Relaxed structures: P63/mmc Ti(0001) on Pm-3m HfRu(111)

9 cells of Ti(0001) on 4 of HfRu(111), with [2-1-10] along [10-1]; the film is strained by +3.6% and +3.6% in the plane and −2.4% along its normal. The learned potential PET-MAD placed the film on the substrate, for up to three pairs of terminations. DFT then relaxed up to 6 Å on each side of the interface, with the rest of the substrate held and the rest of the film rigid, and the same atoms of each slab alone.

The interface (Hf28Ru28Ti45), relaxed in r2SCAN+rVV10:
101
Lattice="9.1059 0 0 -4.553 7.886 0 0 0 35.84" pbc="T T F"
Hf 0.002 2.626 6.646
Hf 4.555 2.626 6.646
Hf -2.274 6.569 6.646
Hf 2.279 6.569 6.646
Ru 2.28 1.313 7.569
Ru 6.833 1.313 7.569
Ru 0.003 5.256 7.569
Ru 4.556 5.256 7.569
Hf -2.275 3.941 8.331
Hf 2.278 3.941 8.331
Hf -4.552 7.884 8.331
Hf 0.001 7.884 8.331
Ru 0.001 2.628 9.313
Ru 4.554 2.628 9.313
Ru -2.276 6.571 9.313
Ru 2.277 6.571 9.313
Hf 2.277 1.313 10.245
Hf 6.83 1.313 10.245
Hf 0.001 5.256 10.245
Hf 4.554 5.256 10.245
Ru 0 0 11.193
Ru 4.553 0 11.193
Ru -2.276 3.942 11.193
Ru 2.277 3.942 11.193
Hf 0 2.629 12.136
Hf 4.553 2.629 12.136
Hf -2.277 6.572 12.136
Hf 2.276 6.572 12.136
Ru 2.276 1.314 13.065
Ru 6.829 1.314 13.065
Ru 0 5.257 13.065
Ru 4.553 5.257 13.065
Hf 4.555 0.009 13.989
Hf 2.285 3.941 13.99
Hf 6.823 3.94 13.993
Hf 4.551 7.883 14.016
Ru 0 2.637 14.896
Ru 4.554 2.627 14.931
Ru -2.274 6.569 14.907
Ru 2.273 6.569 14.911
Hf 0.004 5.271 15.824
Hf 2.302 1.328 15.856
Hf 6.801 1.326 15.859
Hf 4.55 5.225 15.87
Ru 4.55 7.88 16.742
Ru -2.27 3.949 16.779
Ru 2.268 3.95 16.779
Ru -0.001 7.872 16.782
Hf 0.002 2.667 17.619
Hf -2.269 6.572 17.661
Hf 2.276 6.571 17.679
Hf 4.544 2.601 17.954
Ru 2.225 1.336 18.517
Ru 6.874 1.349 18.52
Ru 4.57 5.228 18.53
Ru -0.007 5.249 18.616
Ti -1.983 4.044 19.667
Ti 1.944 4.039 19.704
Ti -0.019 7.485 19.73
Ti -0.027 1.616 20.302
Ti -2.976 6.847 20.417
Ti 2.892 6.833 20.453
Ti 2.937 1.613 20.674
Ti 6.137 1.612 20.666
Ti 4.533 4.386 20.66
Ti -0.031 5.167 21.846
Ti 4.512 7.756 22.52
Ti -1.432 2.575 22.606
Ti 1.347 2.575 22.598
Ti 2.828 5.103 22.601
Ti -2.931 5.15 22.612
Ti -1.523 7.619 22.617
Ti 1.387 7.636 22.608
Ti 4.521 2.517 22.705
Ti -0.048 1.626 24.798
Ti 2.987 1.626 24.798
Ti 6.023 1.626 24.798
Ti -1.566 4.255 24.798
Ti 1.47 4.255 24.798
Ti 4.505 4.255 24.798
Ti -3.083 6.884 24.798
Ti -0.048 6.884 24.798
Ti 2.987 6.884 24.798
Ti 1.471 2.501 27.101
Ti 4.506 2.501 27.101
Ti 7.542 2.501 27.101
Ti -0.047 5.13 27.101
Ti 2.989 5.13 27.101
Ti 6.024 5.13 27.101
Ti -1.564 7.759 27.101
Ti 1.471 7.759 27.101
Ti 4.506 7.759 27.101
Ti -0.059 1.628 29.218
Ti 2.976 1.628 29.218
Ti 6.011 1.628 29.218
Ti -1.577 4.257 29.218
Ti 1.458 4.257 29.218
Ti 4.494 4.257 29.218
Ti -3.095 6.886 29.218
Ti -0.059 6.886 29.218
Ti 2.976 6.886 29.218

The strained slab of P63/mmc Ti(0001) alone (Ti45), relaxed in r2SCAN+rVV10:
45
Lattice="9.1059 0 0 -4.553 7.886 0 0 0 22.4" pbc="T T F"
Ti -0.052 1.645 6.806
Ti 2.984 1.645 6.806
Ti 6.019 1.645 6.806
Ti -1.569 4.274 6.806
Ti 1.466 4.274 6.806
Ti 4.501 4.274 6.806
Ti -3.087 6.903 6.806
Ti -0.052 6.903 6.806
Ti 2.984 6.903 6.806
Ti 1.479 2.515 8.907
Ti 4.514 2.515 8.907
Ti 7.549 2.515 8.907
Ti -0.039 5.144 8.907
Ti 2.996 5.144 8.907
Ti 6.032 5.144 8.907
Ti -1.557 7.772 8.907
Ti 1.479 7.772 8.907
Ti 4.514 7.772 8.907
Ti -0.036 1.637 11.197
Ti 2.999 1.637 11.197
Ti 6.034 1.637 11.197
Ti -1.554 4.265 11.197
Ti 1.481 4.265 11.197
Ti 4.516 4.265 11.197
Ti -3.072 6.894 11.197
Ti -0.036 6.894 11.197
Ti 2.999 6.894 11.197
Ti 1.483 2.512 13.499
Ti 4.518 2.512 13.499
Ti 7.553 2.512 13.499
Ti -0.035 5.14 13.499
Ti 3 5.14 13.499
Ti 6.035 5.14 13.499
Ti -1.553 7.769 13.499
Ti 1.482 7.769 13.499
Ti 4.518 7.769 13.499
Ti -0.048 1.639 15.616
Ti 2.987 1.639 15.616
Ti 6.023 1.639 15.616
Ti -1.566 4.267 15.616
Ti 1.47 4.267 15.616
Ti 4.505 4.267 15.616
Ti -3.083 6.896 15.616
Ti -0.048 6.896 15.616
Ti 2.987 6.896 15.616
